Relaxed point defects in Sc2Nb5C5 (P-1)

Each is one defect in a periodic cell, named by the atoms that it adds and removes. Nearby atoms may have rearranged, and its site needn't be the most stable one. Unless it was free, the lattice is the bulk crystal's, which may come from another functional.

One C vacancy (C29Nb30Sc12), relaxed in r2SCAN:
71
Lattice="-7.3003 4.3799 5.3209 5.7028 -6.4764 5.3887 4.252 11.922 -5.3387" pbc="T T T"
Nb 3.351 10.043 -3.072
C 1.617 8.684 -2.667
Nb 5.372 7.322 -2.231
C 3.55 6.221 -1.875
C 2.535 11.653 -1.89
Sc 1.713 4.965 -1.483
Sc 0.703 10.407 -1.493
Nb 2.48 7.914 -0.882
C 0.725 6.725 -0.404
C 6.236 6.751 -0.379
C -0.266 12.183 -0.416
Nb 4.455 5.441 0.029
Nb 3.461 10.865 0.012
C 2.669 4.116 0.435
C 1.691 9.56 0.419
C 8.189 4.143 0.461
Nb 0.967 2.844 0.852
Nb 6.438 2.969 0.94
Nb -0.071 8.37 0.907
Nb 5.451 8.398 0.923
Nb -1.073 13.816 0.893
Sc 2.76 0.455 1.523
Sc 1.733 5.912 1.509
Sc 7.222 5.914 1.534
Sc 0.716 11.33 1.499
C 0.924 -0.79 1.908
C 5.388 4.667 1.935
C -1.114 10.094 1.895
Nb -1.902 3.556 2.263
Nb 3.546 3.563 2.29
Nb -2.934 8.985 2.253
Nb 2.554 8.978 2.271
C -3.601 2.212 2.659
C 1.825 2.198 2.678
C 0.797 7.617 2.682
Nb 0.111 0.846 3.087
Nb 5.596 0.843 3.101
Nb 4.579 6.282 3.109
Nb -0.985 6.388 3.166
C -2.722 5.167 3.44
C 3.769 -0.27 3.48
C 2.732 5.177 3.462
C 1.738 10.602 3.462
Sc -4.544 3.923 3.838
Sc 1.938 -1.517 3.871
Sc 0.926 3.913 3.908
Sc -0.089 9.366 3.861
Nb -2.757 1.433 4.448
Nb -3.782 6.883 4.441
Nb 3.755 -3.984 4.477
Nb 2.711 1.442 4.474
Nb 1.69 6.867 4.458
C 0.966 0.259 4.95
C -5.529 5.676 4.921
C -0.052 5.705 4.954
Nb 4.661 -1.015 5.315
Nb -1.803 4.413 5.327
Nb 3.666 4.394 5.372
Nb 2.656 9.8 5.362
C -3.569 3.071 5.749
C 2.961 -2.343 5.785
C 1.906 3.092 5.782
Nb 0.158 1.898 6.265
Sc 1.964 -0.578 6.865
Sc 0.933 4.86 6.865
C 0.128 -1.839 7.258
C -0.889 3.603 7.251
Nb -2.708 2.5 7.597
C -4.443 1.141 8.009
C 1.031 1.148 8.045
Nb -0.69 -0.234 8.429
